Relaxed crystal structures

TiW4Si3 (I4/mcm), relaxed in r2SCAN:
{"group": "I4/mcm", "cell": {"a": 9.655, "c": 4.889}, "sites": [["Ti", "4b", 0, 0.5, 0.25], ["W", "16k", 0.0734, 0.225, 0], ["Si", "4a", 0, 0, 0.25], ["Si", "8h", 0.168, 0.668, 0]]}

Ti3W5Ir2 (P4/mmm), relaxed in r2SCAN:
{"group": "P4/mmm", "cell": {"a": 3.152, "c": 15.578}, "sites": [["Ti", "1a", 0, 0, 0], ["Ir", "2h", 0.5, 0.5, 0.0958], ["Ti", "2g", 0, 0, 0.1964], ["W", "2h", 0.5, 0.5, 0.2974], ["W", "2g", 0, 0, 0.3974], ["W", "1d", 0.5, 0.5, 0.5]]}

Ti3W5Co2 (P4/mmm), relaxed in r2SCAN:
{"group": "P4/mmm", "cell": {"a": 3.119, "c": 15.43}, "sites": [["Ti", "1a", 0, 0, 0], ["Co", "2h", 0.5, 0.5, 0.0932], ["Ti", "2g", 0, 0, 0.1887], ["W", "2h", 0.5, 0.5, 0.294], ["W", "2g", 0, 0, 0.3956], ["W", "1d", 0.5, 0.5, 0.5]]}

TiW4SiB2 (I4/mcm), relaxed in r2SCAN:
{"group": "I4/mcm", "cell": {"a": 6.025, "c": 10.992}, "sites": [["Ti", "4c", 0, 0, 0], ["W", "16l", 0.1638, 0.6638, 0.1397], ["Si", "4a", 0, 0, 0.25], ["B", "8h", 0.3761, 0.8761, 0]]}

TiW4Ir3 (P-6m2), relaxed in r2SCAN:
{"group": "P-6m2", "cell": {"a": 5.583, "c": 4.488}, "sites": [["Ti", "1c", "1/3", "2/3", 0], ["W", "3j", 0.8331, 0.1669, 0], ["W", "1f", "2/3", "1/3", 0.5], ["Ir", "3k", 0.1696, 0.8304, 0.5]]}

TiW (Fd-3m), relaxed in BEEF-vdW:
{"group": "Fd-3m", "origin": 1, "cell": {"a": 6.379}, "sites": [["W", "8a", 0, 0, 0], ["Ti", "8b", 0.5, 0.5, 0.5]]}

Ti3W5Ru2 (P4/mmm), relaxed in r2SCAN:
{"group": "P4/mmm", "cell": {"a": 3.126, "c": 15.7}, "sites": [["Ti", "1a", 0, 0, 0], ["Ru", "2h", 0.5, 0.5, 0.0968], ["Ti", "2g", 0, 0, 0.1933], ["W", "2h", 0.5, 0.5, 0.2984], ["W", "2g", 0, 0, 0.3973], ["W", "1d", 0.5, 0.5, 0.5]]}

Ti2W3Ni (P4/mmm), relaxed in BEEF-vdW:
{"group": "P4/mmm", "cell": {"a": 3.152, "c": 9.286}, "sites": [["Ni", "1a", 0, 0, 0], ["Ti", "2h", 0.5, 0.5, 0.1584], ["W", "2g", 0, 0, 0.3278], ["W", "1d", 0.5, 0.5, 0.5]]}

Ti2W3Pt (P4/mmm), relaxed in r2SCAN:
{"group": "P4/mmm", "cell": {"a": 3.171, "c": 9.375}, "sites": [["Pt", "1a", 0, 0, 0], ["Ti", "2h", 0.5, 0.5, 0.1674], ["W", "2g", 0, 0, 0.3324], ["W", "1d", 0.5, 0.5, 0.5]]}
